Relaxed surfaces of TeBi2O6 (Cmce)

Miller indices refer to the conventional cell with roughly a = 5.3 Å, b = 16.7 Å, c = 5.3 Å. A slab's termination, or an adsorbate's site, needn't be the most stable one. Unless it was free, the lattice is the bulk crystal's, which may come from another functional.

A (131) slab (16 Bi, 48 O and 8 Te atoms), relaxed in r2SCAN with the first 32 atoms held:
72
Lattice="7.6176 0 0 -1.904 10.1014 0 0 0 26.499" pbc="T T F"
O 1.905 5.566 10.878
O 5.713 5.613 10.91
O 6.009 8.43 10.892
O 3.809 9.718 11.416
Bi -0.05 6.677 11.579
Te 0 0 11.679
Te 3.809 0 11.679
Bi 1.855 3.481 11.696
Bi 3.859 6.621 11.662
Bi 5.763 3.424 11.778
O 1.904 0.383 11.942
O 0 4.489 12.448
O -0.296 1.671 12.466
O 3.809 4.536 12.48
O 4.105 1.337 12.954
O 1.905 8.641 12.987
O 5.418 6.611 13.545
O 5.713 9.407 13.512
O 5.713 3.412 14.019
O 2.2 6.276 14.033
O 1.904 3.458 14.051
O 0 7.564 14.557
Bi 3.759 4.523 14.721
Bi 5.663 1.326 14.837
Bi 0.05 4.467 14.803
Te 1.905 7.947 14.82
Te 5.713 7.947 14.82
Bi 1.954 1.27 14.92
O 3.809 8.33 15.083
O 3.809 2.335 15.589
O 0 2.381 15.621
O 1.609 9.618 15.607
O 0.339 3.636 7.292
O 7.326 0.752 7.352
O 1.899 7.712 7.602
O 4.172 0.507 7.675
O 5.834 7.889 7.751
Te 0.09 2.261 8.448
Bi 0.374 8.86 8.358
O 1.992 1.619 8.524
Bi 4.359 9.259 8.455
Te 3.875 2.061 8.615
Bi 1.933 5.751 8.562
Bi 5.699 5.863 8.589
O 5.731 2.575 8.699
O 3.537 3.859 8.758
O 3.846 6.672 9.325
O 0.008 6.738 9.354
O -0.107 0.626 9.831
O 0.229 3.338 9.995
O 1.558 8.844 10.349
O 3.934 1.555 10.44
O 5.588 6.392 16.059
O -1.558 9.204 16.15
O 1.676 4.609 16.504
O 2.012 7.321 16.668
O 1.896 1.21 17.145
O 5.676 1.275 17.174
O 5.985 4.088 17.741
O 3.792 5.372 17.8
Bi 3.823 2.084 17.91
Bi -0.029 2.197 17.937
Te 5.647 5.887 17.885
O -0.088 6.328 17.975
Bi 3.259 8.79 18.044
Te 1.814 5.686 18.051
Bi -0.374 9.189 18.141
O 3.688 0.058 18.748
O 5.35 7.44 18.824
O 0.006 0.235 18.897
O 2.196 7.195 19.147
O 1.566 4.311 19.207

A (111) slab (12 Bi, 36 O and 6 Te atoms), relaxed in r2SCAN with the first 20 atoms held:
54
Lattice="7.6176 0 0 1.9045 8.5454 0 0 0 25.3921" pbc="T T F"
O 3.809 0.821 10.736
O 7.618 1.726 10.943
Bi 5.664 4.092 11.433
Bi 1.955 4.07 11.53
O 3.809 5.306 11.761
O 7.618 5.361 11.774
O 9.227 7.682 12.001
O 1.905 0.396 12.593
O 6.009 7.551 12.578
Te 3.809 0.849 12.696
Te 7.618 0.849 12.696
O 5.713 1.302 12.8
O 3.513 2.692 12.814
O 7.914 2.561 13.391
O 1.905 4.882 13.618
O 5.713 4.937 13.631
Bi 7.568 6.173 13.862
Bi 3.859 6.151 13.959
O 1.905 8.517 14.449
O 3.809 0.877 14.656
O 4.1 2.317 7.238
Bi 5.277 4.334 7.798
Bi 1.647 4.754 7.759
O 7.659 6.02 7.816
O 3.658 5.797 7.904
O 7.337 3.178 8.453
O 5.406 8.262 8.451
O 2.339 8.3 8.593
Te 3.89 1.488 8.901
O 5.836 0.97 8.972
O 1.942 2.079 9.021
Te 7.689 1.474 9.092
O 4.323 3.288 9.555
O 1.803 5.522 9.735
O 5.743 5.531 9.697
Bi 3.9 6.956 9.74
Bi 7.582 6.854 9.868
Bi 1.941 3.389 15.524
Bi 5.623 3.287 15.652
O 3.779 4.712 15.695
O 7.72 4.721 15.657
O 5.2 6.955 15.837
Te 7.547 0.224 16.3
O 1.783 0.727 16.42
O 7.58 8.164 16.371
Te 3.728 0.21 16.491
O 7.183 1.943 16.8
O 4.117 1.981 16.941
O 2.186 7.066 16.939
O 5.865 4.446 17.488
O 1.864 4.223 17.576
Bi 7.875 5.489 17.633
Bi 4.245 5.909 17.594
O 5.423 7.926 18.154

A (101) slab (24 Bi, 72 O and 12 Te atoms), relaxed in r2SCAN with the first 36 atoms held:
108
Lattice="7.6176 0 0 0 16.6611 0 0 0 24.5736" pbc="T T F"
O 3.513 1.824 11.039
O 7.322 14.837 11.039
Te 0 0 11.335
Te 3.809 0 11.335
O 5.713 0.464 11.335
O 1.904 4.137 11.335
O 5.713 4.194 11.335
Bi 7.568 5.45 11.285
O 1.904 7.866 11.335
O 5.713 8.795 11.335
Bi 3.759 11.211 11.285
O 1.904 12.467 11.335
O 5.713 12.524 11.335
O 1.904 16.197 11.335
Bi 3.858 5.45 11.384
Bi 0.05 11.211 11.384
O 0.296 1.824 11.63
O 4.104 14.837 11.63
O 5.417 6.507 12.943
O 1.608 10.154 12.943
O 3.808 0.464 13.239
Bi 1.854 2.88 13.189
O 0 4.137 13.239
O 3.808 4.194 13.239
O 0 7.866 13.239
Te 1.904 8.331 13.239
Te 5.713 8.331 13.239
O 3.808 8.795 13.239
O 0 12.467 13.239
O 3.808 12.524 13.239
Bi 5.663 13.781 13.189
O 0 16.197 13.239
Bi 5.763 2.88 13.289
Bi 1.954 13.781 13.289
O 2.2 6.507 13.535
O 6.009 10.154 13.535
O 7.13 1.744 7.087
O 3.321 14.918 7.087
O 1.886 4.298 7.43
O 5.695 12.363 7.43
O 1.824 0.517 7.462
O 5.538 4.505 7.528
O 1.73 12.156 7.528
O 5.633 16.144 7.462
Bi 3.496 5.589 7.645
O 6.019 7.918 7.587
O 2.21 8.743 7.587
Bi 7.304 11.072 7.645
Te 7.528 0.061 7.65
O 4.024 1.757 7.74
Bi 7.324 5.755 7.713
Bi 3.515 10.907 7.713
O 0.215 14.904 7.74
Te 3.719 16.6 7.65
Bi 5.615 3.009 9.126
O 1.617 6.507 9.097
O 5.426 10.154 9.097
Bi 1.806 13.652 9.126
Bi 1.865 2.994 9.259
O 7.578 4.242 9.33
O 3.769 12.419 9.33
Bi 5.674 13.667 9.259
O 3.733 4.283 9.353
Te 2.003 8.339 9.398
Te 5.811 8.322 9.398
O 7.542 12.378 9.353
O 7.582 0.568 9.455
O 3.924 7.718 9.496
O 0.115 8.943 9.496
O 3.773 16.093 9.455
O 6.247 6.482 9.674
O 2.438 10.179 9.674
O 7.084 1.848 14.899
O 3.275 14.813 14.899
O 1.788 0.612 15.077
O 5.749 7.763 15.119
O 1.94 8.898 15.119
O 5.597 16.049 15.077
Te 7.519 0.008 15.175
O 1.979 4.047 15.221
O 5.752 4.088 15.243
O 1.943 12.573 15.243
O 5.788 12.614 15.221
Te 3.71 16.653 15.175
Bi 3.847 5.337 15.314
Bi 0.039 11.324 15.314
Bi 0.097 5.322 15.447
Bi 3.906 11.339 15.447
O 4.096 1.824 15.477
O 0.287 14.837 15.477
O 1.688 6.574 16.833
O 5.497 10.087 16.833
Bi 6.006 2.576 16.86
Bi 2.217 2.741 16.929
Te 5.802 8.269 16.924
Te 1.993 8.392 16.924
Bi 6.026 13.92 16.929
Bi 2.197 14.085 16.86
O 7.311 0.412 16.986
O 0.174 3.826 17.045
O 3.983 12.835 17.045
O 3.503 16.249 16.986
O 3.826 4.032 17.143
O 3.889 7.814 17.111
O 0.08 8.847 17.111
O 0.017 12.629 17.143
O 6.2 6.587 17.487
O 2.392 10.074 17.487

A (130) slab (12 Bi, 36 O and 6 Te atoms), relaxed in r2SCAN with the first 22 atoms held:
54
Lattice="5.3863 0 0 0 11.6053 0 0 0 26.6658" pbc="T T F"
O 0.418 6.546 11.097
O 4.04 8.459 11.076
O 1.347 9.126 11.723
O 3.111 11.039 11.703
O 4.04 2.032 12.346
Bi 0.07 3.912 12.294
Bi 5.316 0.192 12.438
O 1.347 2.073 12.386
Te 0 7.855 12.366
O 2.275 4.671 13.03
O 4.04 6.584 13.01
O 4.968 9.164 13.636
O 1.347 7.251 13.656
Bi 2.623 2.037 14.228
O 1.347 0.198 14.319
O 4.04 0.157 14.28
Te 2.693 5.98 14.3
Bi 2.764 9.922 14.372
O 4.04 4.709 14.943
O 0.418 2.796 14.963
O 1.347 5.376 15.59
O 3.111 7.289 15.569
O 0.243 1.121 7.38
O 0.524 9.874 7.552
O 1.341 5.882 8.473
Te 0.008 11.352 8.52
Bi 0.003 4.114 8.574
O 4.12 5.824 8.566
Bi 0.111 7.668 8.712
O 3.871 10.196 9.018
O 2.171 8.244 9.365
O 1.416 11.066 9.834
O 4.819 0.95 9.927
Bi 2.683 5.788 10.217
O 3.992 3.796 10.3
O 1.266 3.953 10.363
Te 2.671 9.713 10.435
Bi 2.835 1.934 10.531
Bi 0.142 0.295 16.135
Te 5.365 4.122 16.231
O 3.959 9.882 16.303
Bi 5.377 8.047 16.449
O 1.299 10.039 16.366
O 2.126 1.28 16.739
O 4.109 2.769 16.832
O 4.864 5.591 17.301
O 1.178 3.639 17.647
Bi 2.804 6.166 17.954
Te 2.701 2.483 18.146
O 1.427 8.011 18.1
Bi 2.696 9.721 18.092
O 4.034 7.952 18.193
O 3.217 3.961 19.114
O 2.937 1.108 19.285
